Relaxed crystal structures

LiCN (Pmmn), relaxed in HSE06:
{"group": "Pmmn", "origin": 2, "cell": {"a": 3.192, "b": 5.1, "c": 4.451}, "sites": [["Li", "2a", 0.25, 0.25, 0.1963], ["C", "2b", 0.25, 0.75, 0.3881], ["N", "2b", 0.25, 0.75, 0.1266]]}

LiCN (P63mc), relaxed in HSE06:
{"group": "P6_3mc", "cell": {"a": 3.534, "c": 7.992}, "sites": [["Li", "2b", "1/3", "2/3", 0], ["C", "2b", "1/3", "2/3", 0.2667], ["N", "2b", "1/3", "2/3", 0.4126]]}

LiCN (R3m), relaxed in r2SCAN:
{"group": "R3m", "cell": {"a": 3.327, "c": 11.557}, "sites": [["Li", "3a", 0, 0, 0], ["C", "3a", 0, 0, 0.4768], ["N", "3a", 0, 0, 0.5777]]}

LiCN (I4mm), relaxed in r2SCAN:
{"group": "I4mm", "cell": {"a": 3.213, "c": 7.612}, "sites": [["Li", "2a", 0, 0, 0], ["C", "2a", 0, 0, 0.2806], ["N", "2a", 0, 0, 0.4343]]}

LiCu(CN)2 (R-3m), relaxed in r2SCAN:
{"group": "R-3m", "cell": {"a": 3.316, "c": 25.311}, "sites": [["Cu", "3a", 0, 0, 0], ["Li", "3b", 0, 0, 0.5], ["C", "6c", 0, 0, 0.0727], ["N", "6c", 0, 0, 0.1186]]}

LiCu(CN)2 (P3m1), relaxed in r2SCAN:
{"group": "P3m1", "cell": {"a": 3.249, "c": 7.757}, "sites": [["Li", "1a", 0, 0, 0], ["N", "1b", "1/3", "2/3", 0.1369], ["C", "1b", "1/3", "2/3", 0.2871], ["Cu", "1b", "1/3", "2/3", 0.5309], ["C", "1c", "2/3", "1/3", 0.6639], ["N", "1c", "2/3", "1/3", 0.8155]]}

LiCu(CN)2 (P31m), relaxed in r2SCAN:
{"group": "P31m", "cell": {"a": 6.11, "c": 6.933}, "sites": [["Li", "3c", 0.3604, 0, 0], ["Cu", "1a", 0, 0, 0.4763], ["Cu", "2b", "1/3", "2/3", 0.4264], ["C", "1a", 0, 0, 0.752], ["C", "2b", "1/3", "2/3", 0.695], ["C", "3c", 0.7169, 0, 0.3513], ["N", "1a", 0, 0, 0.9213], ["N", "2b", "1/3", "2/3", 0.8638], ["N", "3c", 0.5732, 0, 0.2356]]}

Li5Cu(CN)6 (P31m), relaxed in r2SCAN:
{"group": "P31m", "cell": {"a": 6.35, "c": 6.806}, "sites": [["Li", "3c", 0.3605, 0, 0], ["Cu", "1a", 0, 0, 0.4561], ["Li", "2b", "1/3", "2/3", 0.3984], ["C", "1a", 0, 0, 0.738], ["C", "2b", "1/3", "2/3", 0.7056], ["C", "3c", 0.7282, 0, 0.3345], ["N", "1a", 0, 0, 0.9104], ["N", "2b", "1/3", "2/3", 0.8773], ["N", "3c", 0.5727, 0, 0.2416]]}

Li2Cu(CN)3 (R3m), relaxed in r2SCAN:
{"group": "R3m", "cell": {"a": 3.318, "c": 36.817}, "sites": [["Cu", "3a", 0, 0, 0], ["C", "3a", 0, 0, 0.05], ["N", "3a", 0, 0, 0.0815], ["C", "3a", 0, 0, 0.9501], ["N", "3a", 0, 0, 0.9185], ["Li", "3a", 0, 0, 0.7824], ["N", "3a", 0, 0, 0.481], ["C", "3a", 0, 0, 0.5126], ["Li", "3a", 0, 0, 0.2205]]}

Li2Cu(CN)3 (P3m1), relaxed in r2SCAN:
{"group": "P3m1", "cell": {"a": 3.316, "c": 12.279}, "sites": [["Li", "1a", 0, 0, 0], ["N", "1c", "2/3", "1/3", 0.0959], ["C", "1c", "2/3", "1/3", 0.1906], ["Li", "1a", 0, 0, 0.3147], ["N", "1b", "1/3", "2/3", 0.4085], ["C", "1b", "1/3", "2/3", 0.5032], ["Cu", "1b", "1/3", "2/3", 0.6529], ["C", "1b", "1/3", "2/3", 0.8028], ["N", "1b", "1/3", "2/3", 0.8973]]}

Li2Cu(CN)3 (Cm), relaxed in r2SCAN:
{"group": "Cm", "cell": {"a": 5.849, "b": 3.348, "c": 12.047, "beta": 84.59}, "sites": [["Li", "2a", 0, 0, 0], ["N", "2a", 0.3434, 0, 0.0972], ["C", "2a", 0.2577, 0, 0.1884], ["Li", "2a", -0.0493, 0, 0.314], ["N", "2a", 0.5583, 0, 0.4101], ["C", "2a", 0.5836, 0, 0.5047], ["Cu", "2a", 0.6326, 0, 0.6533], ["C", "2a", 0.689, 0, 0.8013], ["N", "2a", 0.7209, 0, 0.8949]]}

Li2Cu(CN)3 (Cm), relaxed in r2SCAN:
{"group": "Cm", "cell": {"a": 5.878, "b": 3.268, "c": 12.23, "beta": 95.07}, "sites": [["Li", "2a", 0, 0, 0], ["N", "2a", 0.6788, 0, 0.0961], ["C", "2a", 0.7381, 0, 0.1894], ["Li", "2a", 0.4148, 0, 0.3132], ["N", "2a", 0.1039, 0, 0.4075], ["C", "2a", 0.1415, 0, 0.5025], ["Cu", "2a", 0.2065, 0, 0.6524], ["C", "2a", 0.2752, 0, 0.8023], ["N", "2a", 0.3165, 0, 0.8969]]}
